Relaxed point defects in NaNbO3 (Pbcm)

Each is one defect in a periodic cell, named by the atoms that it adds and removes. Nearby atoms may have rearranged, and its site needn't be the most stable one. Unless it was free, the lattice is the bulk crystal's, which may come from another functional.

One O vacancy (Na32Nb32O95, charge +2), loosely relaxed in r2SCAN:
159
Lattice="0 11.159 0 -11.006 5.5795 0 0 0 15.4535" pbc="T T T"
Na -6.913 4.196 0
Na -1.409 4.191 0.008
Na -9.58 6.99 0.034
Na -4.092 7.007 0.004
O -9.201 9.774 0.005
Na -6.91 9.774 0.004
Na -1.432 9.768 0.001
O -7.298 12.539 0.006
Na -9.602 12.582 0.001
Na -4.08 12.559 0.017
O -0.237 3.044 1.62
O -5.738 3.05 1.619
O -5.755 8.63 1.638
O -0.239 8.634 1.62
O -10.742 5.849 1.67
O -5.241 5.856 1.654
O -10.745 11.429 1.652
O -5.244 11.429 1.652
Nb -1.345 1.257 1.944
Nb -4.167 4.054 1.936
Nb -6.845 6.841 1.949
Nb -1.344 6.842 1.93
Nb -9.668 9.628 1.941
Nb -4.172 9.631 1.94
Nb -6.852 12.414 1.936
Nb -9.672 15.211 1.946
O -2.983 2.588 2.23
O -8.005 5.369 2.247
O -2.496 5.373 2.247
O -8.487 8.159 2.241
O -2.99 8.167 2.236
O -2.511 10.944 2.248
O -8.486 13.748 2.24
O -8.002 10.945 2.267
Na -6.941 3.926 3.849
O -0.951 1.573 3.869
Na -1.44 3.918 3.857
O -4.563 4.336 3.869
Na -9.572 6.706 3.859
Na -4.064 6.713 3.856
O -6.45 7.137 3.886
O -0.946 7.173 3.863
Na -6.953 9.489 3.861
Na -1.451 9.506 3.853
O -10.063 9.895 3.872
O -4.582 9.896 3.879
Na -9.571 12.288 3.857
Na -4.062 12.285 3.859
O -6.44 12.744 3.866
O -10.071 15.47 3.883
O -2.976 2.595 5.527
O -8.014 5.366 5.459
O -2.514 5.382 5.472
O -8.479 8.157 5.542
O -2.99 8.172 5.532
O -2.519 10.946 5.476
O -8.01 10.955 5.482
O -8.484 13.754 5.529
Nb -1.362 1.257 5.785
Nb -4.171 4.066 5.787
Nb -6.868 6.832 5.794
Nb -1.347 6.848 5.769
Nb -9.677 9.63 5.795
Nb -4.193 9.637 5.802
Nb -6.854 12.435 5.765
Nb -9.676 15.223 5.801
O -10.77 11.406 6.044
O -5.724 3.033 6.127
O -0.222 3.024 6.139
O -10.766 5.83 6.067
O -5.268 5.835 6.086
O -5.27 11.414 6.088
O -5.743 8.598 6.184
O -0.22 8.615 6.166
Na -9.63 6.993 7.645
Na -4.054 6.987 7.589
O -1.777 1.338 7.745
Na -6.918 4.197 7.691
Na -1.434 4.193 7.701
O -3.717 4.265 7.741
O -1.786 6.922 7.739
O -9.207 9.849 7.733
O -3.71 9.844 7.742
Na -1.459 9.837 7.674
Na -6.92 9.926 7.666
Na -9.589 12.392 7.653
O -7.3 12.536 7.738
Na -4.089 12.554 7.675
O -7.348 6.816 7.799
O -9.159 15.477 7.759
O -10.711 8.109 9.338
O -5.138 8.119 9.302
O -10.758 13.561 9.269
O -5.244 13.681 9.332
O -5.823 5.279 9.418
O -0.277 5.282 9.391
O -5.738 10.933 9.384
O -0.154 10.9 9.375
Nb -4.256 4.21 9.64
Nb -6.676 7.192 9.604
Nb -9.848 15.12 9.563
Nb -1.318 1.564 9.664
Nb -1.575 6.98 9.691
Nb -9.691 9.894 9.662
Nb -4.114 9.984 9.674
Nb -6.914 12.679 9.663
O -2.458 3.059 9.926
O -8.007 8.512 9.929
O -7.951 14.288 9.915
O -3.086 5.84 10.012
O -2.453 8.63 9.958
O -8.498 11.406 9.989
O -2.968 11.432 10.021
O -6.614 6.728 11.516
O -9.92 15.262 11.514
O -0.918 1.267 11.581
O -4.521 3.99 11.582
Na -1.417 4.415 11.639
O -0.928 6.82 11.562
O -10.027 9.608 11.591
O -4.562 9.595 11.565
Na -6.949 10.058 11.624
Na -1.411 10.059 11.637
O -6.459 12.454 11.579
Na -4.075 12.818 11.643
Na -6.88 4.37 11.677
Na -4.127 7.245 11.69
Na -9.596 7.308 11.708
Na -9.605 12.762 11.7
O -2.506 2.99 13.225
O -8.531 5.821 13.235
O -2.989 5.797 13.183
O -8.006 8.583 13.21
O -2.514 8.578 13.193
O -8.495 11.38 13.211
O -3 11.37 13.19
O -8.01 14.164 13.237
Nb -1.328 1.521 13.528
Nb -4.138 4.321 13.527
Nb -6.862 7.096 13.518
Nb -1.344 7.109 13.501
Nb -9.649 9.91 13.54
Nb -4.155 9.902 13.504
Nb -6.831 12.689 13.535
Nb -9.648 15.479 13.531
O -5.25 8.071 13.727
O -10.743 13.689 13.743
O -5.76 5.299 13.76
O -0.252 5.313 13.803
O -10.747 8.101 13.819
O -5.769 10.883 13.783
O -0.276 10.857 13.76
O -5.248 13.688 13.828
O -3.706 4.217 15.45
O -7.271 6.964 15.442
O -1.773 6.987 15.439
O -3.743 9.747 15.437
O -9.224 15.36 15.448
O -1.777 1.36 15.451

One Nb vacancy (Na32Nb31O96, charge -5), loosely relaxed in r2SCAN:
159
Lattice="0 11.159 0 -11.006 5.5795 0 0 0 15.4535" pbc="T T T"
Na -6.943 4.345 0.11
Na -4.162 7.18 0.128
Na -1.42 9.938 0.094
Na -4.094 12.712 0.087
Na -1.237 4.462 0.166
Na -6.966 9.947 0.26
Na -9.617 7.773 0.521
O -10.854 11.569 1.499
O -0.458 3.005 1.582
O -5.72 3.093 1.578
O -5.196 5.799 1.614
O -10.732 5.869 1.646
O -5.728 8.585 1.614
O -5.243 11.444 1.571
O -0.295 8.732 1.696
Nb -1.317 1.455 1.887
Nb -4.178 4.154 1.898
Nb -1.326 6.918 1.933
Nb -6.939 6.984 1.942
Nb -9.638 15.299 1.915
Nb -4.101 9.739 1.965
Nb -6.866 12.452 1.963
O -7.942 5.255 2.166
O -2.497 5.388 2.248
O -8.531 13.718 2.231
O -3.046 2.537 2.263
O -3.046 8.183 2.298
O -2.579 10.908 2.273
O -7.844 10.987 2.309
O -8.375 7.966 2.414
Na -9.603 11.931 3.431
Na -1.337 3.955 3.648
Na -6.915 3.959 3.815
Na -4.024 6.688 3.799
Na -9.64 6.801 3.841
Na -7.132 9.446 3.76
Na -1.388 9.537 3.81
Na -4.024 12.316 3.842
O -0.967 1.493 3.904
O -4.545 4.308 3.893
O -6.318 7.004 3.908
O -0.896 7.109 3.893
O -4.681 9.923 3.889
O -6.373 12.796 3.893
O -10.028 15.539 3.883
O -10.182 9.875 4.033
O -2.973 2.556 5.54
O -7.976 5.318 5.515
O -2.484 5.347 5.476
O -8.437 8.11 5.5
O -2.996 8.148 5.454
O -7.99 10.912 5.495
O -2.52 10.906 5.493
O -8.481 13.717 5.495
Nb -9.691 9.607 5.733
Nb -1.34 1.254 5.797
Nb -4.16 4.055 5.794
Nb -6.833 6.829 5.764
Nb -1.314 6.815 5.793
Nb -4.166 9.618 5.76
Nb -6.852 12.405 5.764
Nb -9.655 15.191 5.774
O -10.765 5.788 6.134
O -0.233 8.603 6.111
O -5.261 11.402 6.116
O -0.196 2.919 6.243
O -5.712 3.02 6.154
O -5.237 5.789 6.176
O -5.718 8.568 6.167
O -10.791 11.366 6.239
Na -6.916 4.234 7.681
Na -1.377 4.194 7.705
Na -4.1 7.023 7.7
O -1.841 7.004 7.72
Na -9.582 7.063 7.661
O -3.717 9.748 7.733
Na -6.921 9.776 7.686
Na -1.425 9.785 7.688
Na -9.559 12.533 7.735
O -7.29 12.547 7.725
Na -4.097 12.571 7.686
O -9.195 15.318 7.737
O -1.84 1.295 7.765
O -3.647 4.164 7.752
O -7.296 6.906 7.76
O -9.17 9.735 7.79
O -0.271 5.323 9.34
O -10.776 8.082 9.323
O -5.78 10.869 9.34
O -10.753 13.669 9.327
O -5.237 13.672 9.336
O -5.759 5.27 9.359
O -5.248 8.079 9.358
O -0.273 10.852 9.37
Nb -1.336 1.513 9.666
Nb -4.149 4.312 9.661
Nb -6.845 7.096 9.667
Nb -1.342 7.107 9.658
Nb -9.662 9.91 9.663
Nb -4.165 9.892 9.666
Nb -6.829 12.68 9.664
Nb -9.662 15.47 9.658
O -2.491 2.993 9.999
O -8.532 5.796 9.997
O -3.013 5.808 9.979
O -7.985 8.574 9.996
O -2.509 8.596 9.972
O -8.513 11.403 9.996
O -3.035 11.372 10.013
O -7.992 14.162 9.978
O -10.103 9.528 11.529
O -0.921 1.196 11.588
O -4.552 4.006 11.586
Na -6.921 4.437 11.6
Na -1.417 4.461 11.622
O -6.418 6.736 11.578
O -0.951 6.838 11.561
Na -4.086 7.244 11.605
Na -9.578 7.26 11.6
O -4.615 9.578 11.573
Na -1.439 10.027 11.604
Na -6.95 10.053 11.584
O -6.378 12.388 11.565
Na -9.598 12.827 11.583
Na -4.053 12.839 11.61
O -10.076 15.128 11.57
O -8.492 5.745 13.133
O -2.997 5.775 13.149
O -8.018 8.539 13.075
O -2.532 8.572 13.132
O -3.038 11.345 13.149
O -8.494 11.413 13.06
O -2.507 2.949 13.162
O -8.003 14.147 13.16
Nb -1.319 1.518 13.538
Nb -4.143 4.308 13.537
Nb -6.878 7.106 13.509
Nb -1.362 7.11 13.54
Nb -9.628 9.928 13.538
Nb -4.178 9.892 13.519
Nb -6.852 12.674 13.519
Nb -9.664 15.468 13.512
O -0.285 10.826 13.744
O -5.743 5.272 13.838
O -0.283 5.332 13.759
O -5.262 8.058 13.772
O -5.803 10.846 13.816
O -10.756 13.651 13.804
O -5.238 13.658 13.79
O -10.768 8.092 13.854
O -9.112 9.826 15.261
O -1.854 1.186 15.404
O -3.593 4.108 15.419
O -7.341 6.944 15.413
O -1.895 7.029 15.421
O -3.721 9.689 15.423
Na -9.549 12.467 15.447
O -7.295 12.546 15.42
O -9.23 15.257 15.416

One interstitial O atom (Na32Nb32O97, charge -2), loosely relaxed in r2SCAN:
161
Lattice="0 11.159 0 -11.006 5.5795 0 0 0 15.4535" pbc="T T T"
O -6.223 6.008 0.022
O -1.816 6.934 0.024
O -7.777 7.661 0.036
Na -6.937 9.833 0.035
O -3.702 9.827 0.023
O -9.28 9.961 0.019
O -7.296 12.533 0.006
Na -4.085 12.552 0.034
O -9.214 15.292 -0.001
Na -4.093 6.954 0.107
O -0.206 3.018 1.572
O -5.74 3.07 1.611
O -5.716 8.603 1.614
O -0.255 8.63 1.627
O -10.794 5.813 1.685
Nb -6.905 6.868 1.7
O -5.262 11.439 1.667
O -10.735 11.473 1.706
Nb -4.227 4.173 1.908
Nb -6.877 12.446 1.937
Nb -9.696 15.244 1.913
Nb -1.423 1.301 1.961
Nb -1.348 6.838 1.965
Nb -9.673 9.633 1.959
Nb -4.169 9.652 1.964
O -2.945 2.597 2.143
O -5.119 5.873 2.092
O -8.065 5.441 2.186
O -2.455 5.33 2.276
O -8.485 8.224 2.343
O -2.993 8.174 2.252
O -8.008 10.971 2.286
O -2.526 10.951 2.305
O -8.468 13.782 2.265
Na -6.94 3.983 3.79
Na -9.543 6.7 3.828
O -6.557 7.144 3.848
Na -6.951 9.46 3.833
O -0.934 1.588 3.874
Na -1.486 3.907 3.887
O -4.474 4.05 3.909
Na -4.122 6.772 3.925
O -0.961 7.179 3.884
Na -1.433 9.496 3.859
O -10.124 9.931 3.875
O -4.597 9.928 3.871
Na -9.598 12.305 3.859
Na -4.096 12.383 3.858
O -6.435 12.769 3.879
O -10.065 15.465 3.876
O -7.996 10.93 5.429
O -2.481 10.925 5.441
O -8.001 5.328 5.478
O -2.499 5.35 5.473
O -3.001 8.171 5.494
O -8.504 13.716 5.508
O -2.958 2.543 5.633
O -8.519 8.155 5.561
Nb -6.861 6.84 5.713
Nb -1.341 1.243 5.794
Nb -4.195 4.035 5.816
Nb -1.377 6.839 5.803
Nb -9.691 9.645 5.807
Nb -4.174 9.653 5.807
Nb -6.863 12.412 5.77
Nb -9.676 15.208 5.787
O -5.218 5.822 5.983
O -0.246 3.044 6.135
O -10.71 5.851 6.081
O -5.735 8.621 6.094
O -0.249 8.633 6.136
O -10.762 11.449 6.076
O -5.237 11.442 6.08
O -5.757 3.034 6.197
O -1.75 1.251 7.741
Na -1.422 4.175 7.741
Na -6.906 4.334 7.729
O -7.2 6.902 7.723
Na -9.497 6.975 7.706
Na -4.145 6.953 7.693
O -1.837 6.956 7.731
O -3.704 9.804 7.724
O -9.24 9.877 7.713
Na -9.601 12.53 7.718
O -7.328 12.477 7.726
Na -4.045 12.538 7.715
O -9.192 15.346 7.738
O -3.704 4.261 7.759
Na -6.946 9.655 7.771
Na -1.418 9.768 7.758
O -10.73 8.092 9.307
O -10.758 13.673 9.34
O -5.263 13.675 9.294
O -0.284 5.309 9.37
O -5.229 8.103 9.365
O -0.25 10.842 9.408
O -5.765 10.866 9.369
O -5.76 5.296 9.508
Nb -6.825 12.666 9.616
Nb -9.633 15.459 9.65
Nb -1.286 1.505 9.655
Nb -4.123 4.308 9.677
Nb -6.82 7.107 9.736
Nb -1.335 7.094 9.67
Nb -9.654 9.909 9.69
Nb -4.145 9.887 9.682
O -2.449 2.992 9.88
O -8.035 8.614 9.863
O -8.511 5.795 9.974
O -3.006 5.798 10.042
O -2.501 8.592 9.952
O -8.517 11.388 10.011
O -2.998 11.372 9.992
O -7.999 14.142 9.968
O -4.438 3.806 11.54
Na -6.927 4.433 11.533
O -0.9 1.232 11.587
Na -1.413 4.446 11.609
O -0.933 6.876 11.588
O -6.593 7.008 11.627
Na -9.463 7.245 11.639
O -10.099 9.602 11.577
O -4.554 9.599 11.597
Na -6.891 9.912 11.621
Na -1.411 9.983 11.602
O -6.401 12.391 11.575
Na -4.046 12.725 11.586
Na -9.564 12.813 11.591
O -10.031 15.151 11.6
Na -4.141 7.234 11.662
O -2.996 5.767 13.149
O -8.077 8.61 13.204
O -2.98 11.343 13.178
O -8.504 11.395 13.174
O -7.997 14.135 13.213
O -2.507 2.968 13.252
O -5.775 5.242 13.326
O -8.504 5.802 13.31
O -2.555 8.535 13.253
Nb -1.328 1.5 13.511
Nb -4.158 4.294 13.452
Nb -9.545 9.829 13.524
Nb -4.104 9.843 13.535
Nb -6.809 12.618 13.476
Nb -9.636 15.437 13.507
Nb -1.298 7.008 13.552
O -0.284 5.314 13.77
Nb -6.84 6.995 13.828
O -10.791 8.133 13.84
O -5.748 10.876 13.807
O -0.228 10.875 13.804
O -10.779 13.688 13.846
O -5.301 8.112 13.858
O -5.269 13.682 13.868
Na -6.914 3.91 15.289
O -1.763 1.289 15.441
Na -1.431 4.174 15.432
O -3.786 4.315 15.42
Na -9.82 6.881 15.439
Na -1.407 9.774 15.448
Na -9.59 12.486 15.434

One interstitial Na atom (Na33Nb32O96, charge +1), loosely relaxed in r2SCAN:
161
Lattice="0 11.159 0 -11.006 5.5795 0 0 0 15.4535" pbc="T T T"
Na -6.958 4.213 0.001
Na -1.416 4.162 0.039
Na -9.609 7.008 0.048
O -1.791 6.997 0
O -5.785 3.086 1.636
O -5.201 5.901 1.614
O -0.273 8.663 1.646
O -10.731 11.453 1.608
O -5.215 11.452 1.628
O -0.222 3.057 1.749
O -5.783 8.658 1.665
O -10.718 5.909 1.777
Nb -1.388 1.239 1.894
Nb -4.179 4.063 1.911
Nb -1.356 6.842 1.929
Nb -6.813 6.862 1.876
Nb -4.155 9.626 1.933
Nb -9.624 9.707 1.882
Nb -6.82 12.422 1.921
Nb -9.661 15.185 1.908
O -7.913 5.297 2.125
O -3.051 2.562 2.153
O -2.472 5.34 2.223
O -3.019 8.129 2.245
O -7.954 10.913 2.228
O -2.481 10.879 2.186
O -8.526 13.691 2.193
O -8.544 8.133 2.284
Na -10.277 7.785 3.826
O -1.268 1.559 3.863
Na -6.871 3.882 3.863
Na -1.517 3.968 3.856
O -4.524 4.354 3.86
Na -8.82 6.223 3.876
Na -4.093 6.696 3.86
O -6.534 7.046 3.863
O -0.944 7.13 3.86
Na -6.933 9.456 3.86
Na -1.385 9.501 3.86
O -10.013 9.998 3.863
O -4.54 9.95 3.858
Na -9.574 12.316 3.856
Na -4.042 12.301 3.861
O -6.459 12.722 3.86
O -9.946 15.47 3.863
O -8.556 8.121 5.427
O -2.471 5.334 5.496
O -3.023 8.124 5.474
O -7.949 10.905 5.503
O -2.478 10.873 5.539
O -8.527 13.684 5.522
O -3.055 2.553 5.57
O -7.907 5.29 5.611
Nb -1.378 1.235 5.818
Nb -4.175 4.055 5.808
Nb -1.351 6.834 5.789
Nb -6.802 6.855 5.848
Nb -4.152 9.622 5.781
Nb -9.628 9.691 5.814
Nb -6.82 12.416 5.794
Nb -9.659 15.177 5.818
O -0.227 3.048 5.979
O -10.717 5.897 5.958
O -5.785 8.657 6.048
O -5.783 3.085 6.081
O -5.195 5.899 6.113
O -0.273 8.658 6.077
O -10.737 11.444 6.117
O -5.216 11.449 6.089
O -1.785 1.41 7.728
Na -6.956 4.19 7.727
O -3.714 4.21 7.737
Na -1.413 4.172 7.673
Na -9.605 7.011 7.672
O -7.319 7.039 7.738
O -1.79 6.994 7.72
O -9.199 9.737 7.734
O -3.745 9.731 7.727
Na -6.901 9.778 7.731
O -7.286 12.547 7.726
Na -4.083 12.582 7.74
O -9.252 15.357 7.737
Na -4.063 6.996 7.78
Na -1.446 9.7 7.766
Na -9.58 12.575 7.755
O -5.778 5.332 9.346
O -0.267 5.312 9.332
O -10.763 8.112 9.347
O -5.278 8.126 9.37
O -5.768 10.905 9.375
O -0.282 10.896 9.362
O -10.771 13.699 9.361
O -5.267 13.706 9.356
Nb -1.344 1.55 9.671
Nb -4.18 4.347 9.661
Nb -6.859 7.131 9.68
Nb -1.34 7.113 9.665
Nb -9.675 9.914 9.668
Nb -4.169 9.916 9.664
Nb -6.848 12.709 9.66
Nb -9.686 15.505 9.674
O -2.521 3.008 9.976
O -8.521 5.812 9.978
O -3.016 5.815 9.978
O -8.032 8.593 10.015
O -2.516 8.584 9.967
O -8.526 11.389 9.965
O -3.01 11.391 9.959
O -8.031 14.171 9.962
O -0.929 1.237 11.587
O -4.581 4.039 11.586
Na -6.955 4.46 11.589
Na -1.479 4.474 11.58
O -6.434 6.803 11.587
O -0.929 6.802 11.587
Na -9.577 7.269 11.579
Na -4.072 7.265 11.585
O -10.119 9.617 11.585
O -4.56 9.608 11.586
Na -1.457 10.036 11.585
Na -6.934 10.058 11.585
O -6.459 12.407 11.587
Na -4.084 12.849 11.584
Na -9.576 12.85 11.582
O -10.093 15.187 11.587
O -2.522 3.009 13.2
O -8.522 5.813 13.188
O -3.016 5.816 13.195
O -8.034 8.594 13.164
O -2.518 8.584 13.206
O -8.528 11.39 13.202
O -3.011 11.394 13.215
O -8.034 14.173 13.218
Nb -1.341 1.55 13.491
Nb -4.181 4.349 13.509
Nb -6.86 7.131 13.493
Nb -1.341 7.113 13.506
Nb -9.682 9.916 13.483
Nb -4.169 9.917 13.506
Nb -6.848 12.71 13.51
Nb -9.686 15.508 13.501
O -5.779 5.332 13.823
O -0.268 5.315 13.843
O -10.766 8.119 13.832
O -5.283 8.13 13.809
O -5.766 10.908 13.797
O -0.283 10.9 13.812
O -10.775 13.705 13.815
O -5.27 13.709 13.816
O -1.783 1.409 15.446
O -3.718 4.215 15.437
O -7.321 7.022 15.435
Na -4.07 6.997 15.399
O -9.197 9.745 15.436
O -3.742 9.736 15.446
Na -1.444 9.696 15.403
Na -6.903 9.777 15.424
O -7.289 12.536 15.447
Na -9.584 12.583 15.413
Na -4.084 12.583 15.422
O -9.255 15.375 15.441

Na in place of one Nb atom (Na33Nb31O96, charge -4), loosely relaxed in r2SCAN:
160
Lattice="0 11.159 0 -11.006 5.5795 0 0 0 15.4535" pbc="T T T"
Na -9.562 12.658 0.018
Na -6.93 4.365 0.123
Na -1.343 4.44 0.13
Na -4.147 7.185 0.137
Na -1.417 9.948 0.111
Na -4.104 12.719 0.104
Na -6.897 9.937 0.168
Na -9.609 7.41 0.266
O -0.395 2.983 1.493
O -10.8 11.588 1.518
O -5.71 3.075 1.595
O -10.756 5.841 1.634
O -5.206 5.798 1.607
O -5.74 8.59 1.618
O -5.256 11.43 1.581
O -0.28 8.71 1.679
Nb -1.324 1.478 1.886
Nb -4.19 4.173 1.899
Nb -1.307 6.909 1.944
Nb -6.942 7.01 1.94
Nb -9.64 15.313 1.921
Nb -4.081 9.74 1.965
Na -9.635 9.768 1.952
Nb -6.869 12.448 1.973
O -7.96 5.278 2.178
O -2.475 5.372 2.239
O -8.513 13.731 2.223
O -3.016 2.547 2.257
O -3.039 8.17 2.279
O -2.566 10.906 2.25
O -8.426 7.971 2.355
O -7.86 10.992 2.389
Na -9.566 12.185 3.703
Na -1.442 3.942 3.796
Na -6.916 3.962 3.811
Na -4.038 6.71 3.815
Na -7 9.457 3.824
Na -1.389 9.539 3.81
Na -4.03 12.325 3.842
O -0.945 1.515 3.885
O -4.535 4.319 3.888
Na -9.609 6.744 3.853
O -6.348 7.027 3.892
O -0.914 7.131 3.901
O -4.652 9.925 3.883
O -6.37 12.799 3.897
O -10.04 15.514 3.882
O -10.232 9.977 4.043
O -2.968 2.571 5.516
O -7.986 5.324 5.499
O -2.484 5.353 5.488
O -8.458 8.129 5.469
O -3.002 8.15 5.467
O -7.985 10.922 5.498
O -2.513 10.917 5.477
O -8.5 13.706 5.47
Nb -9.691 9.625 5.737
Nb -1.337 1.256 5.789
Nb -4.164 4.062 5.8
Nb -6.847 6.834 5.768
Nb -1.323 6.828 5.813
Nb -4.162 9.624 5.772
Nb -6.842 12.413 5.776
Nb -9.659 15.192 5.786
O -10.754 5.804 6.115
O -5.737 8.592 6.133
O -0.244 8.619 6.117
O -5.25 11.414 6.113
O -0.207 2.947 6.216
O -5.721 3.035 6.15
O -5.242 5.808 6.151
O -10.781 11.404 6.24
O -1.829 1.303 7.747
Na -6.919 4.227 7.691
O -3.657 4.163 7.746
Na -1.385 4.194 7.711
O -7.306 6.919 7.74
Na -4.104 7.015 7.704
O -1.847 7.002 7.731
Na -9.593 7.075 7.661
O -3.717 9.745 7.728
Na -6.929 9.775 7.692
Na -1.43 9.783 7.704
O -7.289 12.556 7.723
Na -4.092 12.575 7.704
O -9.191 15.309 7.731
O -9.188 9.738 7.773
Na -9.555 12.524 7.767
O -5.758 5.277 9.342
O -0.272 5.32 9.343
O -10.776 8.086 9.333
O -5.257 8.082 9.343
O -5.782 10.87 9.342
O -10.762 13.673 9.333
O -5.241 13.671 9.344
O -0.267 10.855 9.356
Nb -1.339 1.51 9.663
Nb -4.155 4.31 9.662
Nb -6.846 7.094 9.664
Nb -1.343 7.102 9.67
Nb -9.668 9.904 9.666
Nb -4.171 9.888 9.667
Nb -6.832 12.678 9.669
Nb -9.664 15.469 9.658
O -2.497 2.988 9.988
O -8.526 5.791 9.988
O -3.015 5.799 9.984
O -7.994 8.568 9.984
O -2.516 8.586 9.981
O -8.513 11.396 9.984
O -3.037 11.368 9.991
O -7.998 14.158 9.975
O -10.088 9.551 11.542
O -0.933 1.176 11.573
O -4.564 3.997 11.58
Na -6.932 4.429 11.596
Na -1.416 4.452 11.616
O -6.409 6.732 11.565
O -0.947 6.816 11.571
Na -4.075 7.235 11.603
Na -9.589 7.263 11.595
O -4.615 9.567 11.568
Na -6.956 10.047 11.583
Na -1.442 10.014 11.597
O -6.399 12.385 11.572
Na -9.595 12.811 11.595
Na -4.064 12.827 11.597
O -10.076 15.133 11.568
O -8.502 5.752 13.138
O -8.008 8.524 13.064
O -2.535 8.553 13.138
O -3.027 11.331 13.129
O -8.492 11.388 13.102
O -2.518 2.947 13.151
O -2.993 5.759 13.161
O -8.012 14.134 13.172
Nb -1.343 1.505 13.521
Nb -4.154 4.299 13.526
Nb -6.863 7.097 13.496
Nb -1.361 7.098 13.545
Nb -4.168 9.881 13.512
Nb -6.854 12.667 13.527
Nb -9.666 15.468 13.506
Nb -9.63 9.906 13.555
O -5.755 5.259 13.812
O -0.265 5.319 13.797
O -10.775 8.071 13.796
O -5.258 8.057 13.778
O -5.787 10.846 13.798
O -0.28 10.83 13.762
O -5.243 13.648 13.798
O -10.764 13.657 13.789
O -9.082 9.672 15.274
O -1.86 1.205 15.396
O -3.623 4.097 15.419
O -7.318 6.91 15.404
O -1.876 7.007 15.431
O -3.725 9.688 15.421
O -7.3 12.508 15.434
O -9.222 15.26 15.414

Nb in place of one Na atom (Na31Nb33O96, charge +4), loosely relaxed in r2SCAN:
160
Lattice="0 11.159 0 -11.006 5.5795 0 0 0 15.4535" pbc="T T T"
O -1.731 1.293 0.041
O -3.711 4.163 0.035
O -1.773 7.006 0.01
O -9.209 9.658 0.039
O -3.726 9.784 0.02
O -7.307 12.577 0.015
O -9.158 15.452 0.036
O -7.339 6.992 0.052
O -0.339 3.134 1.618
O -5.357 5.771 1.637
O -10.75 11.447 1.623
O -5.241 11.425 1.639
O -5.701 2.997 1.67
O -5.812 8.654 1.667
O -0.255 8.696 1.658
O -10.609 5.994 1.819
Nb -1.368 1.29 1.9
Nb -6.799 6.898 1.928
Nb -1.379 6.858 1.938
Nb -9.768 9.693 1.929
Nb -4.16 9.651 1.938
Nb -6.86 12.373 1.93
Nb -9.654 15.203 1.863
Nb -4.138 4 1.951
O -2.521 5.389 2.236
O -3.013 8.162 2.241
O -7.998 10.87 2.207
O -2.467 10.96 2.303
O -8.484 13.783 2.27
O -2.92 2.56 2.368
O -8.162 5.533 2.539
O -8.799 7.986 2.525
O -0.501 1.594 3.861
Na -6.902 3.893 3.861
Na -1.435 3.962 3.862
O -4.541 4.369 3.861
Nb -9.563 6.569 3.865
Na -4.058 6.704 3.862
O -6.408 7.214 3.861
O -0.94 7.151 3.861
Na -6.931 9.541 3.862
Na -1.426 9.495 3.861
O -4.557 9.94 3.861
O -10.107 10.035 3.862
Na -9.582 12.316 3.861
Na -4.131 12.278 3.862
O -6.506 12.666 3.861
O -10.121 15.715 3.86
O -8.16 5.531 5.184
O -8.797 7.987 5.199
O -2.921 2.561 5.356
O -2.468 10.961 5.418
O -2.521 5.39 5.487
O -3.012 8.163 5.481
O -7.997 10.868 5.519
O -8.485 13.783 5.454
Nb -1.367 1.292 5.823
Nb -4.139 4.001 5.772
Nb -6.8 6.898 5.793
Nb -1.378 6.858 5.785
Nb -9.769 9.694 5.789
Nb -4.159 9.652 5.786
Nb -6.86 12.374 5.792
O -10.611 5.993 5.905
Nb -9.653 15.204 5.86
O -5.702 2.998 6.052
O -0.339 3.134 6.105
O -5.358 5.771 6.085
O -5.811 8.654 6.055
O -0.255 8.697 6.063
O -10.751 11.447 6.1
O -5.242 11.425 6.084
O -1.731 1.293 7.681
O -3.712 4.164 7.688
Na -4.074 6.916 7.748
Na -9.601 6.992 7.742
O -7.338 6.993 7.671
O -1.773 7.006 7.712
O -9.209 9.66 7.686
O -3.725 9.784 7.702
O -7.307 12.576 7.708
O -9.158 15.451 7.687
Na -6.846 4.08 7.78
Na -1.436 4.239 7.786
Na -1.447 9.682 7.803
Na -6.916 9.773 7.763
Na -9.595 12.484 7.797
Na -4.092 12.491 7.799
O -5.729 5.331 9.34
O -0.209 5.337 9.338
O -5.27 8.119 9.31
O -0.238 10.89 9.346
O -10.76 13.725 9.321
O -5.279 13.711 9.349
O -10.776 8.108 9.364
O -5.74 10.916 9.364
Nb -1.317 1.497 9.687
Nb -4.148 4.315 9.658
Nb -6.834 7.105 9.657
Nb -1.315 7.115 9.665
Nb -9.651 9.878 9.653
Nb -4.161 9.887 9.668
Nb -6.844 12.682 9.657
Nb -9.643 15.486 9.685
O -2.518 2.955 9.906
O -2.959 5.769 9.936
O -8.49 11.355 9.921
O -8.039 14.156 9.948
O -8.483 5.796 9.972
O -8.011 8.567 9.961
O -2.52 8.563 9.96
O -2.987 11.356 9.957
O -0.915 1.215 11.588
O -4.515 4.03 11.588
Na -6.918 4.439 11.588
Na -1.436 4.456 11.586
O -6.43 6.836 11.588
O -0.914 6.827 11.588
Na -4.043 7.22 11.589
Na -9.535 7.255 11.586
O -10.048 9.61 11.588
O -4.568 9.588 11.588
Na -6.946 10.028 11.588
Na -1.45 9.996 11.588
O -6.478 12.41 11.588
Na -9.545 12.799 11.589
Na -4.091 12.808 11.589
O -10.069 15.206 11.588
O -8.483 5.796 13.203
O -2.959 5.769 13.241
O -8.011 8.567 13.217
O -2.521 8.563 13.216
O -2.986 11.355 13.219
O -8.039 14.156 13.229
O -2.518 2.956 13.269
O -8.49 11.355 13.257
Nb -1.318 1.498 13.486
Nb -4.148 4.315 13.519
Nb -6.834 7.105 13.516
Nb -1.315 7.115 13.511
Nb -9.653 9.877 13.513
Nb -4.162 9.887 13.509
Nb -6.844 12.682 13.518
Nb -9.643 15.486 13.491
O -5.729 5.331 13.837
O -0.209 5.338 13.839
O -10.777 8.11 13.813
O -5.74 10.917 13.813
O -0.238 10.89 13.831
O -5.28 13.712 13.828
O -5.271 8.12 13.866
O -10.761 13.725 13.854
Na -6.846 4.081 15.398
Na -1.434 4.239 15.389
Na -4.075 6.916 15.426
Na -9.602 6.996 15.433
Na -1.448 9.684 15.374
Na -6.917 9.772 15.41
Na -9.596 12.481 15.376
Na -4.092 12.491 15.378
